Relaxed surfaces of Ba8ZrTi7O24 (I4mm)

Miller indices refer to the conventional cell with roughly a = 8.1 Å, c = 16.9 Å. A slab's termination, or an adsorbate's site, needn't be the most stable one. Unless it was free, the lattice is the bulk crystal's, which may come from another functional.

A (100) slab (24 Ba, 72 O, 21 Ti and 3 Zr atoms), relaxed in r2SCAN with the first 40 atoms held:
120
Lattice="8.0101 0 0 0 16.4362 0 0 0 25.8866" pbc="T T F"
O 1.929 1.95 11.905
O 6.082 1.95 11.905
Zr 4.005 2.06 11.905
Ti 0 2.151 11.905
O 0 3.976 11.905
O 4.005 4.094 11.905
O 1.993 6.092 11.905
O 6.017 6.092 11.905
Ti 0 6.241 11.905
Ti 4.005 6.181 11.905
O 0 8.051 11.905
O 4.005 8.057 11.905
O 2.013 10.205 11.905
O 5.997 10.205 11.905
Ti 0 10.369 11.905
Ti 4.005 10.353 11.905
O 0 12.194 11.905
O 4.005 12.197 11.905
O 2.011 14.298 11.905
O 5.999 14.298 11.905
Ti 4.005 14.435 11.905
Ti 0 14.459 11.905
O 0 16.269 11.905
O 4.005 16.28 11.905
O 0 10.168 13.834
O 0 1.987 13.918
Ba 1.987 4.134 13.923
Ba 6.023 4.134 13.923
O 0 6.08 13.916
O 4.005 6.092 13.917
Ba 2.038 8.197 13.872
Ba 5.972 8.197 13.872
O 4.005 10.205 13.897
Ba 2.018 12.352 13.892
Ba 5.992 12.352 13.892
O 0 14.31 13.898
O 4.005 14.298 13.899
Ba 1.967 16.415 13.943
Ba 6.043 16.415 13.943
O 4.005 1.95 13.982
O 2.098 10.136 7.818
O 5.912 10.136 7.818
O 1.991 1.94 7.866
O 6.019 1.94 7.866
O 0 3.917 7.92
O 4.005 3.897 7.874
O 1.982 6.029 7.922
O 6.028 6.029 7.922
O 0 8.005 7.897
O 4.005 7.957 7.93
Zr 0 10.298 7.876
O 0 12.264 7.871
O 2.026 14.265 7.948
O 5.984 14.265 7.948
O 0 16.185 7.91
O 4.005 16.226 7.917
Ti 0 2.142 8.011
Ti 4.005 2.129 7.957
Ti 0 6.211 8.041
Ti 4.005 6.215 8.028
Ti 4.005 10.4 8.031
O 4.005 12.168 7.964
Ti 0 14.396 8.035
Ti 4.005 14.454 8.047
Ba 1.976 16.413 9.75
Ba 6.034 16.413 9.75
O 4.005 1.979 9.803
Ba 2 4.105 9.786
Ba 6.01 4.105 9.786
Ba 2.028 8.202 9.829
Ba 5.982 8.202 9.829
Ba 2 12.34 9.828
Ba 6.01 12.34 9.828
O 0 1.984 9.87
O 0 6.082 9.893
O 4.005 6.067 9.888
O 0 10.187 9.886
O 4.005 10.196 9.898
O 0 14.291 9.908
O 4.005 14.31 9.922
O 0 3.996 15.949
O 2 6.076 15.945
O 6.011 6.076 15.945
O 2.07 10.168 15.949
O 5.94 10.168 15.949
O 2.009 14.327 15.947
O 6.002 14.327 15.947
O 0 16.332 15.948
O 2 1.99 15.954
O 6.01 1.99 15.954
Ti 0 2.105 15.955
Ti 4.005 2.121 15.976
O 4.005 3.985 15.96
Ti 0 6.182 15.967
Ti 4.005 6.218 15.958
O 0 8.074 15.971
O 4.005 8.07 15.961
Zr 0 10.265 15.973
Ti 4.005 10.35 15.98
O 4.005 12.215 15.96
O 0 12.325 15.976
Ti 0 14.411 15.983
Ti 4.005 14.453 15.968
O 4.005 16.31 15.963
Ba 1.992 0.028 17.801
Ba 6.018 0.028 17.801
Ba 2.003 4.106 17.803
Ba 6.007 4.106 17.803
Ba 2.035 8.191 17.84
Ba 5.975 8.191 17.84
Ba 2.018 12.376 17.834
Ba 5.992 12.376 17.834
O 0 1.978 17.85
O 4.005 1.96 17.868
O 0 6.058 17.851
O 4.005 6.072 17.859
O 4.005 10.188 17.868
O 0 14.338 17.869
O 4.005 14.284 17.857
O 0 10.173 18.012

A (100) slab (24 Ba, 72 O, 21 Ti and 3 Zr atoms), relaxed in r2SCAN with the first 56 atoms held:
120
Lattice="8.0101 0 0 0 16.4362 0 0 0 27.7982" pbc="T T F"
O 4.005 1.95 11.823
O 0 1.987 11.886
Ba 1.987 4.134 11.881
Ba 6.023 4.134 11.881
O 0 6.08 11.888
O 4.005 6.092 11.887
Ba 2.038 8.197 11.932
Ba 5.972 8.197 11.932
O 4.005 10.205 11.907
Ba 2.018 12.352 11.912
Ba 5.992 12.352 11.912
O 0 14.31 11.906
O 4.005 14.298 11.905
Ba 1.967 16.415 11.861
Ba 6.043 16.415 11.861
O 0 10.168 11.971
O 1.929 1.95 13.899
O 6.082 1.95 13.899
Zr 4.005 2.06 13.899
Ti 0 2.151 13.899
O 0 3.976 13.899
O 4.005 4.094 13.899
O 1.993 6.092 13.899
O 6.017 6.092 13.899
Ti 0 6.241 13.899
Ti 4.005 6.181 13.899
O 0 8.051 13.899
O 4.005 8.057 13.899
O 2.013 10.205 13.899
O 5.997 10.205 13.899
Ti 0 10.369 13.899
Ti 4.005 10.353 13.899
O 0 12.194 13.899
O 4.005 12.197 13.899
O 2.011 14.298 13.899
O 5.999 14.298 13.899
Ti 4.005 14.435 13.899
Ti 0 14.459 13.899
O 0 16.269 13.899
O 4.005 16.28 13.899
O 0 10.168 15.828
O 0 1.987 15.912
Ba 1.987 4.134 15.917
Ba 6.023 4.134 15.917
O 0 6.08 15.91
O 4.005 6.092 15.911
Ba 2.038 8.197 15.866
Ba 5.972 8.197 15.866
O 4.005 10.205 15.891
Ba 2.018 12.352 15.886
Ba 5.992 12.352 15.886
O 0 14.31 15.892
O 4.005 14.298 15.893
Ba 1.967 16.415 15.937
Ba 6.043 16.415 15.937
O 4.005 1.95 15.976
Ba 1.974 4.402 7.949
Ba 6.036 4.402 7.949
Ba 1.999 0.069 7.964
Ba 6.011 0.069 7.964
O 4.005 1.711 8.048
O 0 1.954 7.951
O 4.005 5.967 8.032
O 0 5.929 8.053
O 4.005 14.943 8.275
O 0 16.105 9.636
Ti 0 2.14 9.799
Ti 4.005 2.252 9.836
O 4.005 4.003 9.82
Ti 0 6.375 9.797
Ti 4.005 6.393 9.758
O 4.005 12.21 9.829
Ti 4.005 14.009 9.801
O 2.039 1.848 9.893
O 5.971 1.848 9.893
O 0 3.915 9.877
O 2.01 6.104 9.935
O 6 6.104 9.935
O 0 8.226 9.888
O 4.005 8.295 9.911
O 2.083 10.288 9.885
O 5.927 10.288 9.885
O 0 12.372 9.867
Zr 0 10.263 9.951
O 2.001 14.372 9.972
O 6.009 14.372 9.972
Ti 4.005 10.176 10.056
Ti 0 14.262 10.079
Ti 4.005 10.176 17.742
Ti 0 14.262 17.719
Zr 0 10.263 17.847
O 2.001 14.372 17.826
O 6.009 14.372 17.826
O 2.039 1.848 17.905
O 5.971 1.848 17.905
O 0 3.915 17.922
O 2.01 6.104 17.863
O 6 6.104 17.863
O 0 8.226 17.91
O 4.005 8.295 17.887
O 2.083 10.288 17.913
O 5.927 10.288 17.913
O 0 12.372 17.931
Ti 0 2.14 18
Ti 4.005 2.252 17.963
O 4.005 4.003 17.978
Ti 0 6.375 18.001
Ti 4.005 6.393 18.04
O 4.005 12.21 17.969
Ti 4.005 14.009 17.997
O 0 16.105 18.162
O 4.005 14.943 19.523
O 4.005 1.711 19.75
O 0 5.929 19.745
Ba 1.999 0.069 19.834
Ba 6.011 0.069 19.834
O 0 1.954 19.848
Ba 1.974 4.402 19.849
Ba 6.036 4.402 19.849
O 4.005 5.967 19.766

A (114) slab (32 Ba, 96 O, 28 Ti and 4 Zr atoms), relaxed in r2SCAN with the first 56 atoms held:
160
Lattice="11.328 0 0 5.664 13.995 0 0 0 29.1181" pbc="T T F"
Ba 11.328 0.394 12.129
Ti 5.664 3.871 12.136
Ba 5.664 7.306 12.135
Zr 5.664 10.861 12.126
Ba 5.664 0.359 12.155
Ti 11.328 3.892 12.165
Ti 11.328 10.905 12.187
O 1.41 2.67 12.882
O 4.241 2.667 12.899
O 7.087 2.667 12.899
O 9.918 2.67 12.882
O 4.196 9.608 12.899
O 7.132 9.608 12.899
O 9.919 9.678 12.895
O 12.737 9.678 12.895
O 5.664 4.972 13.654
O 11.328 4.975 13.659
O 11.328 11.988 13.679
Ti 2.832 1.613 13.847
Ti 8.496 1.613 13.847
Ba 2.882 5.055 13.768
Ba 8.446 5.055 13.768
O 5.664 12.055 13.772
Ba 8.518 12.079 13.805
Ba 14.138 12.079 13.805
Ti 8.496 8.622 13.863
Ti 14.16 8.622 13.863
O 9.86 7.401 14.501
O 12.796 7.401 14.501
O 1.423 0.385 14.554
O 4.254 0.368 14.552
O 7.074 0.368 14.552
O 9.905 0.385 14.554
O 4.255 7.374 14.566
O 7.073 7.374 14.566
O 2.832 2.676 15.312
O 8.496 2.676 15.312
O 8.496 9.694 15.34
O 14.16 9.694 15.34
Ba 5.664 2.803 15.401
Ba 11.328 2.722 15.46
Ti 5.664 6.321 15.513
Zr 11.328 6.277 15.452
Ba 5.664 9.769 15.481
Ba 11.328 9.804 15.455
Ti 5.664 13.281 15.462
Ti 11.328 13.302 15.491
O 9.86 5.023 16.225
O 12.796 5.023 16.225
O 4.255 5.094 16.221
O 7.073 5.094 16.221
O 7.087 12.077 16.225
O 9.918 12.08 16.208
O 12.738 12.08 16.208
O 15.569 12.077 16.225
O 11.328 0.388 16.98
O 5.663 9.389 7.621
O 11.332 2.34 7.656
O 11.328 9.315 7.668
Ba 5.66 11.808 8.589
Zr 5.663 1.274 8.739
Ba 11.33 4.753 8.7
Ba 11.333 11.654 8.762
Ba 5.662 5.107 8.881
O 2.896 4.841 8.993
O 8.434 4.844 8.993
Ti 5.664 8.381 9.024
O 8.5 11.857 8.971
O 14.154 11.856 8.973
Ti 11.33 1.33 9.064
Ti 11.328 8.288 9.052
O 4.245 0.244 9.343
O 7.087 0.247 9.336
O 1.458 0.269 9.489
O 9.874 0.267 9.483
O 9.889 7.211 9.483
O 12.766 7.209 9.481
O 4.25 7.277 9.486
O 7.078 7.278 9.488
O 5.665 2.656 10.053
Ti 2.782 6.043 10.344
Ti 8.545 6.04 10.344
O 5.664 9.674 10.337
Ti 8.465 12.989 10.346
Ti 14.192 12.993 10.349
O 11.327 2.625 10.391
O 11.328 9.569 10.39
Ba 8.542 9.553 10.511
Ba 14.114 9.555 10.512
Ba 2.799 2.611 10.567
Ba 8.53 2.611 10.566
O 4.314 4.905 11.24
O 7.016 4.907 11.241
O 9.95 4.943 11.242
O 12.704 4.941 11.241
O 7.106 12.025 11.232
O 9.964 11.966 11.232
O 12.689 11.966 11.231
O 15.551 12.025 11.231
O 8.45 0.352 12.039
O 8.487 7.267 12.001
O 14.169 7.261 11.993
O 2.876 0.358 12.054
Ba 11.328 7.318 12.135
O 5.657 0.349 17.023
Ba 2.8 0.44 16.992
O 5.663 7.388 16.996
Ba 8.47 7.478 17.011
Ba 14.189 7.496 17.013
Ba 8.527 0.445 17.063
Ti 2.82 3.858 17.085
Ti 8.504 3.878 17.077
O 11.325 7.443 17.094
Ti 8.488 10.91 17.095
Ti 14.16 10.96 17.13
O 1.477 2.808 17.829
O 4.181 2.788 17.818
O 7.119 2.827 17.794
O 9.88 2.822 17.819
O 9.847 9.802 17.842
O 4.224 9.787 17.889
O 7.115 9.782 17.854
O 12.773 9.799 17.889
O 14.151 12.149 18.587
O 2.83 5.088 18.717
Ba 5.662 5.13 18.652
O 8.496 5.059 18.703
Ba 11.328 5.087 18.693
O 8.489 12.089 18.702
Ba 5.59 12.15 18.804
Ba 11.358 12.071 18.786
Ti 11.255 1.652 18.93
Ti 5.651 8.722 18.896
Ti 11.35 8.677 18.868
Zr 5.715 1.669 18.956
O 9.916 0.603 19.495
O 1.393 0.508 19.601
O 9.931 7.436 19.56
O 4.28 7.474 19.589
O 7.059 7.46 19.557
O 12.723 7.479 19.606
O 7.273 0.654 19.691
O 4.24 0.418 19.762
Ti 2.831 6.406 20.035
Ti 8.497 6.381 20.022
Ti 8.434 13.36 20.075
O 11.319 2.916 20.183
O 5.74 9.804 20.226
O 11.199 9.785 20.195
O 5.604 3.076 20.269
Ti 14.119 13.118 20.279
Ba 2.808 2.973 20.549
Ba 8.496 9.911 20.527
Ba 8.554 2.91 20.58
Ba 14.176 9.985 20.746
O 12.824 12.147 20.943
O 15.474 12.245 20.984
O 2.782 5.425 21.442
O 8.545 5.417 21.439
O 8.362 12.322 21.438

A (101) slab (16 Ba, 48 O, 14 Ti and 2 Zr atoms), relaxed in r2SCAN with the first 40 atoms held:
80
Lattice="8.0101 0 0 -4.005 9.1421 0 0 0 31.0506" pbc="T T F"
O 4.005 7.237 12.347
Ba 1.987 2.846 12.418
Ba 6.023 2.846 12.418
O 0 7.247 12.352
Zr 4.005 0.097 13.323
O 0 4.592 13.276
O 4.005 4.603 13.28
O -2.077 9.14 13.275
O 2.077 9.14 13.275
Ti 0 0.179 13.363
O 0 1.819 14.162
O 4.005 1.925 14.214
Ba -2.038 6.476 14.244
Ba 2.038 6.476 14.244
O 1.993 3.721 15.089
O 6.017 3.721 15.089
Ti 4.005 3.801 15.128
O 0 8.231 15.141
O 4.005 8.292 15.101
Ti 0 3.855 15.154
O 0 5.483 15.947
Ba 1.987 1.078 16.045
Ba 6.023 1.078 16.045
O 4.005 5.488 15.95
O 0 2.83 16.892
O 4.005 2.84 16.898
O -2.013 7.419 16.891
O 2.013 7.419 16.891
Ti 0 7.566 16.963
Ti 4.005 7.552 16.956
O 0 0.068 17.764
O 4.005 0.065 17.762
Ba -2.038 4.753 17.78
Ba 2.038 4.753 17.78
O 0 6.541 18.609
O 1.994 1.956 18.684
O 6.016 1.956 18.684
Ti 0 2.079 18.744
O 4.005 6.547 18.682
Ti 4.005 2.101 18.755
O 4.005 2.912 8.137
O 0 2.973 8.141
Ba 2.018 4.583 8.789
Ba 5.992 4.583 8.789
O 1.974 1.776 9.733
O 6.036 1.776 9.733
Ti 0 2.149 9.686
Ti 4.005 2.118 9.706
O 0 6.315 9.722
O 4.005 6.32 9.719
Ba -2.044 8.272 10.629
Ba 2.044 8.272 10.629
O 4.005 3.634 10.677
O 0 3.656 10.683
O 4.005 0.782 11.359
Ti 0 5.617 11.424
Ti 4.005 5.635 11.449
O 0 0.799 11.526
O -2 5.468 11.451
O 2 5.468 11.451
Ba -2.01 8.476 19.599
Ba 2.01 8.476 19.599
O 0 3.69 19.714
O 4.005 3.692 19.651
O 0 1.011 20.401
O 4.005 1.028 20.433
Ti 4.005 5.894 20.407
Zr 0 5.797 20.45
O -2.093 5.471 20.629
O 2.093 5.471 20.629
O 4.005 7.408 21.281
O 0 7.476 21.392
Ba 2.046 2.83 21.599
Ba 5.964 2.83 21.599
Ti 0 0.333 22.15
O 1.976 0.135 22.167
O 6.034 0.135 22.167
Ti 4.005 0.275 22.153
O 0 1.91 22.906
O 4.005 1.819 22.986

A (110) slab (16 Ba, 48 O, 14 Ti and 2 Zr atoms), relaxed in r2SCAN with the first 32 atoms held:
80
Lattice="9.9809 0 0 -3.5524 9.3273 0 0 0 27.1152" pbc="T T F"
O 9.848 0.091 12.141
Ti 8.303 1.156 12.141
Ba 1.561 2.302 12.141
O 6.585 2.34 12.141
Zr 4.91 3.495 12.141
Ba -1.743 4.667 12.141
O 3.086 4.752 12.141
Ti 1.566 5.799 12.141
Ba 4.833 7.049 12.141
O -0.276 7.069 12.141
Ti -1.794 8.116 12.141
Ba 1.446 9.295 12.141
O 2.436 0.032 13.55
O 7.265 7.04 13.55
O 7.422 0.035 13.564
O 3.986 2.348 13.61
O 9.037 2.378 13.564
O 0.653 4.716 13.551
O 5.653 4.766 13.61
O 2.254 7.038 13.551
Ba 9.964 0.012 14.923
O 4.88 0.076 14.973
Ti 3.378 1.111 14.973
Ba 6.618 2.318 14.995
O 1.469 2.427 14.973
Ti -0.021 3.454 14.973
Ba 3.197 4.675 15.024
O 8.095 4.739 14.973
Ti 6.592 5.775 14.973
Ba -0.148 6.981 14.952
O 4.684 7.09 14.973
Ti 3.193 8.118 14.973
O 2.507 0.265 8.01
O 0.574 4.549 8.022
O 7.073 6.89 8.01
Ba -0.21 7.024 7.962
O 2.382 7.171 8.022
Ba 3.082 4.755 9.092
Ba -3.466 9.268 9.214
O 4.959 0.111 9.347
O 8.09 4.653 9.347
Ti 3.271 0.918 9.435
Ba 6.607 2.325 9.447
O 1.448 2.411 9.433
Ti 0.06 3.659 9.441
Ti 6.735 5.943 9.435
O 4.69 7.116 9.433
Ti 3.03 7.968 9.441
O 4.058 2.432 10.505
O 5.6 4.67 10.505
O 7.431 0.127 10.653
O 8.954 2.338 10.653
O 2.406 0.022 10.79
O 0.699 4.721 10.803
O 2.266 6.993 10.803
O 7.264 7.071 10.79
O -0.866 2.426 16.298
O 3.966 2.379 16.274
O 5.617 4.774 16.274
O 3.853 9.273 16.298
O 2.527 0.023 16.491
O 0.598 4.752 16.49
O 7.306 6.957 16.491
O 2.2 7.077 16.49
Ti 1.267 6.006 17.628
O 6.614 2.32 17.732
Zr -1.876 8.172 17.73
Ba 5.156 0.166 18.013
Ba 1.61 2.508 17.986
Ti 5.088 3.372 17.956
Ba 8.108 4.45 18.013
Ba 4.657 6.929 17.986
O -3.471 9.271 18.028
Ti 8.345 1.127 18.079
O -0.213 7.026 18.337
O 2.483 5.168 18.516
O 4.03 2.32 18.923
O 5.695 4.735 18.923
O -0.835 2.369 19.043
O 3.917 9.265 19.043
